Relaxed surfaces of GdNiAl2 (Cmcm)

Miller indices refer to the conventional cell with roughly a = 4.0 Å, b = 10.5 Å, c = 6.9 Å. A slab's termination, or an adsorbate's site, needn't be the most stable one. Unless it was free, the lattice is the bulk crystal's, which may come from another functional.

A (130) slab (12 Al, 6 Gd and 6 Ni atoms, net moment 44.4 μB), relaxed in RPBE:
24
Lattice="6.9877 0 0 0 8.0788 0 0 0 22.5846" pbc="T T F"
Ni 5.241 6.472 8.054
Gd 5.241 3.492 8.223
Al 3.842 0.38 8.63
Al 6.64 0.38 8.63
Al 0.442 5.706 8.721
Al 3.052 5.706 8.721
Gd 1.747 2.736 9.128
Ni 1.747 7.699 9.602
Ni 5.241 1.667 10.34
Gd 5.241 6.578 10.783
Al 3.867 3.597 11.23
Al 6.614 3.597 11.23
Al 0.373 0.814 11.355
Al 3.121 0.814 11.355
Gd 1.747 5.911 11.802
Ni 1.747 2.743 12.245
Ni 5.241 4.79 12.982
Gd 5.241 1.675 13.457
Al 3.935 6.784 13.864
Al 6.546 6.784 13.864
Al 0.348 4.031 13.955
Al 3.146 4.031 13.955
Gd 1.747 0.919 14.362
Ni 1.747 6.017 14.53

A (130) slab with N added as an adsorbate (12 Al, 6 Gd, 1 N and 6 Ni atoms, net moment 43.4 μB), relaxed in RPBE with the first 14 atoms held:
25
Lattice="6.9877 0 0 0 8.0788 0 0 0 22.5846" pbc="T T F"
Ni 5.241 6.472 6.804
Gd 5.241 3.492 6.973
Al 3.842 0.38 7.38
Al 6.64 0.38 7.38
Al 0.442 5.706 7.471
Al 3.052 5.706 7.471
Gd 1.747 2.736 7.878
Ni 1.747 7.699 8.352
Ni 5.241 1.667 9.09
Gd 5.241 6.578 9.533
Al 3.867 3.597 9.98
Al 6.614 3.597 9.98
Al 0.373 0.814 10.105
Al 3.121 0.814 10.105
Gd 1.693 5.906 10.592
Ni 1.788 2.769 10.916
Ni 5.261 4.802 11.688
Gd 5.274 1.716 12.391
Al 3.152 4.064 12.644
Al 6.511 6.72 12.65
Al 3.911 6.776 12.592
Al 0.345 3.965 12.798
Gd 1.656 1.033 13.293
Ni 1.716 5.988 13.276
N 6.974 2.311 13.595
